Relaxed structures: I4/mmm Ba2ZrS4(001) on Pnnm FeSe2(010)

4 cells of Ba2ZrS4(001) on 6 of FeSe2(010), with [1-10] along [001]; the film is strained by +2.0% and +1.9% in the plane and −0.8% along its normal. The learned potential PET-MAD placed the film on the substrate, for up to three pairs of terminations. DFT then relaxed up to 6 Å on each side of the interface, with the rest of the substrate held and the rest of the film rigid, and the same atoms of each slab alone.

The interface (24 Ba, 48 Fe, 48 S, 96 Se and 12 Zr atoms), relaxed in r2SCAN+rVV10:
228
Lattice="7.1433 0 0 0 14.3111 0 0 0 57.6" pbc="T T F"
Se 3.571 3.744 6.502
Se 7.142 3.744 6.502
Se 3.571 8.515 6.502
Se 7.142 8.515 6.502
Se 3.571 13.285 6.502
Se 7.142 13.285 6.502
Fe 1.784 2.478 7.403
Fe 5.355 2.478 7.403
Fe 1.784 7.248 7.403
Fe 5.355 7.248 7.403
Fe 1.784 12.019 7.403
Fe 5.355 12.019 7.403
Se 3.57 1.02 7.979
Se 7.142 1.02 7.979
Se 3.57 5.791 7.979
Se 7.142 5.791 7.979
Se 3.57 10.561 7.979
Se 7.142 10.561 7.979
Se 1.784 3.416 9.412
Se 5.355 3.416 9.412
Se 1.784 8.186 9.412
Se 5.355 8.186 9.412
Se 1.784 12.956 9.412
Se 5.355 12.956 9.412
Fe 3.57 4.764 10.165
Fe 7.142 4.764 10.165
Fe 3.57 9.534 10.165
Fe 7.142 9.534 10.165
Fe 3.57 14.305 10.165
Fe 7.142 14.305 10.165
Se 1.784 1.367 10.912
Se 5.355 1.367 10.912
Se 1.784 6.138 10.912
Se 5.355 6.138 10.912
Se 1.784 10.908 10.912
Se 5.355 10.908 10.912
Se 0 3.752 12.281
Se 3.572 3.752 12.281
Se 0 8.523 12.281
Se 3.572 8.523 12.281
Se 0 13.293 12.281
Se 3.572 13.293 12.281
Fe 1.786 2.385 13.031
Fe 5.357 2.385 13.031
Fe 1.786 7.156 13.031
Fe 5.357 7.156 13.031
Fe 1.786 11.926 13.031
Fe 5.357 11.926 13.031
Se 0 1.018 13.782
Se 3.572 1.018 13.782
Se 0 5.788 13.782
Se 3.572 5.788 13.782
Se 0 10.559 13.782
Se 3.572 10.559 13.782
Se 1.786 3.403 15.154
Se 5.357 3.403 15.154
Se 1.786 8.174 15.154
Se 5.357 8.174 15.154
Se 1.786 12.944 15.154
Se 5.357 12.944 15.154
Fe 0 0 15.904
Fe 3.572 0 15.904
Fe 0 4.77 15.904
Fe 3.572 4.77 15.904
Fe 0 9.541 15.904
Fe 3.572 9.541 15.904
Se 1.786 1.367 16.654
Se 5.357 1.367 16.654
Se 1.786 6.137 16.654
Se 5.357 6.137 16.654
Se 1.786 10.908 16.654
Se 5.357 10.908 16.654
Se 0 3.752 18.026
Se 3.572 3.752 18.026
Se 0 8.523 18.026
Se 3.572 8.523 18.026
Se 0 13.293 18.026
Se 3.572 13.293 18.026
Fe 1.786 2.385 18.776
Fe 5.357 2.385 18.776
Fe 1.786 7.156 18.776
Fe 5.357 7.156 18.776
Fe 1.786 11.926 18.776
Fe 5.357 11.926 18.776
Se 0 1.018 19.527
Se 3.572 1.018 19.527
Se 0 5.788 19.527
Se 3.572 5.788 19.527
Se 0 10.559 19.527
Se 3.572 10.559 19.527
Se 1.786 3.403 20.899
Se 5.357 3.403 20.899
Se 1.786 8.174 20.899
Se 5.357 8.174 20.899
Se 1.786 12.944 20.899
Se 5.357 12.944 20.899
Fe 0 0 21.649
Fe 3.572 0 21.649
Fe 0 4.77 21.649
Fe 3.572 4.77 21.649
Fe 0 9.541 21.649
Fe 3.572 9.541 21.649
Se 1.786 1.367 22.399
Se 5.357 1.367 22.399
Se 1.786 6.137 22.399
Se 5.357 6.137 22.399
Se 1.786 10.908 22.399
Se 5.357 10.908 22.399
Se 0 3.74 23.75
Se 3.572 3.75 23.764
Se 0 8.52 23.777
Se 3.572 8.512 23.754
Se 0 13.295 23.786
Se 3.572 13.292 23.78
Fe 1.783 2.382 24.509
Fe 5.361 2.381 24.509
Fe 1.794 7.139 24.523
Fe 5.349 7.139 24.523
Fe 1.774 11.924 24.542
Fe 5.37 11.924 24.542
Se 0 5.803 25.231
Se 3.572 10.572 25.233
Se 0.001 1.015 25.29
Se 3.572 1.038 25.25
Se 3.572 5.778 25.296
Se 0.001 10.549 25.306
Se 1.801 3.439 26.633
Se 5.343 3.439 26.632
Se 1.783 8.137 26.665
Se 5.36 8.137 26.664
Se 1.776 12.967 26.739
Se 5.368 12.967 26.738
Fe 0.001 4.838 27.245
Fe 3.572 9.56 27.223
Fe 3.572 0.074 27.286
Fe 0.001 0.119 27.433
Fe 3.572 4.807 27.398
Fe 0 9.526 27.38
Se 1.787 1.466 28.111
Se 5.358 1.466 28.11
Se 1.827 10.763 28.094
Se 5.316 10.763 28.092
Se 1.78 6.09 28.178
Se 5.365 6.089 28.177
S 3.573 4.096 29.959
S 7.139 8.445 29.965
S 0.001 0.222 30.145
S 3.578 12.092 30.309
Ba 0.004 4.064 30.449
Ba 3.581 8 30.389
Ba 7.141 11.552 30.674
Ba 3.575 0.794 30.755
S 1.768 6.159 32.42
S 5.384 6.157 32.421
Zr 3.574 4.385 32.547
Zr 0.003 8 32.516
S 1.757 2.593 32.639
S 5.392 2.594 32.639
Zr 0.003 0.708 32.705
S 1.835 9.72 32.653
S 5.314 9.72 32.658
Zr 3.574 11.551 32.677
S 1.784 13.329 32.901
S 5.366 13.328 32.903
Ba 3.576 0.824 34.841
Ba 0.005 4.402 34.841
Ba 3.576 7.98 34.841
Ba 0.005 11.558 34.841
S 0 0.825 35.205
S 3.572 4.403 35.205
S 0 7.981 35.205
S 3.572 11.558 35.205
S 3.574 0.822 37.901
S 0.002 4.4 37.901
S 3.574 7.978 37.901
S 0.002 11.556 37.901
Ba 0.003 0.825 38.266
Ba 3.574 4.402 38.266
Ba 0.003 7.98 38.266
Ba 3.574 11.558 38.266
Zr 3.574 0.826 40.462
S 1.785 2.612 40.463
S 5.362 2.613 40.461
Zr 0.003 4.404 40.462
S 1.79 6.19 40.461
S 5.357 6.19 40.463
Zr 3.574 7.982 40.462
S 1.785 9.768 40.463
S 5.362 9.768 40.461
Zr 0.003 11.56 40.462
S 1.79 13.346 40.461
S 5.357 13.345 40.463
Ba 0.005 0.824 42.658
Ba 3.576 4.402 42.658
Ba 0.005 7.98 42.658
Ba 3.576 11.558 42.658
S 3.572 0.825 43.022
S 0 4.403 43.022
S 3.572 7.981 43.022
S 0 11.558 43.022
S 0.002 0.822 45.718
S 3.574 4.4 45.718
S 0.002 7.978 45.718
S 3.574 11.556 45.718
Ba 3.574 0.825 46.083
Ba 0.003 4.402 46.083
Ba 3.574 7.98 46.083
Ba 0.003 11.558 46.083
Zr 0.012 0.826 48.315
S 1.792 2.611 48.28
S 5.362 2.611 48.279
Zr 3.583 4.404 48.315
S 1.79 6.189 48.279
S 5.363 6.189 48.28
Zr 0.012 7.982 48.315
S 1.792 9.766 48.28
S 5.362 9.767 48.279
Zr 3.583 11.56 48.315
S 1.79 13.345 48.279
S 5.363 13.344 48.28
Ba 3.59 0.823 50.37
Ba 0.018 4.401 50.37
Ba 3.59 7.978 50.37
Ba 0.018 11.556 50.37
S 7.133 0.817 50.83
S 3.562 4.394 50.83
S 7.133 7.972 50.83
S 3.562 11.55 50.83

The strained slab of I4/mmm Ba2ZrS4(001) alone (24 Ba, 48 S and 12 Zr atoms), relaxed in r2SCAN+rVV10:
84
Lattice="7.1433 0 0 0 14.3111 0 0 0 34.56" pbc="T T F"
S 6.97 0.589 6.907
S 3.742 4.502 6.906
S 6.974 7.756 6.907
S 3.748 11.645 6.907
Ba 3.715 0.629 7.346
Ba 7.016 4.469 7.346
Ba 3.711 7.794 7.347
Ba 7.01 11.611 7.347
S 1.79 2.546 9.323
S 1.789 9.702 9.329
Zr 0.007 0.76 9.421
Zr 3.572 4.333 9.42
Zr 0.007 7.916 9.425
Zr 3.572 11.489 9.424
S 1.79 13.28 9.448
S 5.362 2.548 9.452
S 1.789 6.125 9.451
S 5.361 9.702 9.459
S 5.361 6.124 9.586
S 5.361 13.279 9.587
Ba 3.576 0.758 11.655
Ba 0.005 4.335 11.655
Ba 3.576 7.913 11.655
Ba 0.005 11.491 11.655
S 0 0.758 12.019
S 3.572 4.336 12.019
S 0 7.914 12.019
S 3.572 11.492 12.019
S 3.574 0.755 14.716
S 0.002 4.333 14.716
S 3.574 7.911 14.716
S 0.002 11.489 14.716
Ba 0.003 0.758 15.081
Ba 3.574 4.336 15.081
Ba 0.003 7.913 15.081
Ba 3.574 11.491 15.081
Zr 3.574 0.76 17.276
S 1.785 2.545 17.277
S 5.361 2.546 17.275
Zr 0.003 4.337 17.276
S 1.79 6.124 17.275
S 5.357 6.123 17.277
Zr 3.574 7.915 17.276
S 1.785 9.701 17.277
S 5.361 9.701 17.275
Zr 0.003 11.493 17.276
S 1.79 13.279 17.275
S 5.357 13.278 17.277
Ba 0.005 0.758 19.472
Ba 3.576 4.335 19.472
Ba 0.005 7.913 19.472
Ba 3.576 11.491 19.472
S 3.572 0.758 19.836
S 0 4.336 19.836
S 3.572 7.914 19.836
S 0 11.492 19.836
S 0.002 0.755 22.532
S 3.574 4.333 22.532
S 0.002 7.911 22.532
S 3.574 11.489 22.532
Ba 3.574 0.758 22.898
Ba 0.003 4.336 22.898
Ba 3.574 7.913 22.898
Ba 0.003 11.491 22.898
Zr 0.012 0.759 25.13
S 1.791 2.544 25.094
S 5.362 2.544 25.094
Zr 3.583 4.337 25.13
S 1.79 6.122 25.094
S 5.363 6.122 25.094
Zr 0.012 7.915 25.13
S 1.791 9.7 25.094
S 5.362 9.7 25.094
Zr 3.583 11.493 25.13
S 1.79 13.278 25.094
S 5.363 13.277 25.094
Ba 3.589 0.756 27.185
Ba 0.018 4.334 27.185
Ba 3.589 7.912 27.185
Ba 0.018 11.489 27.185
S 7.133 0.75 27.644
S 3.562 4.328 27.644
S 7.133 7.906 27.644
S 3.562 11.483 27.644
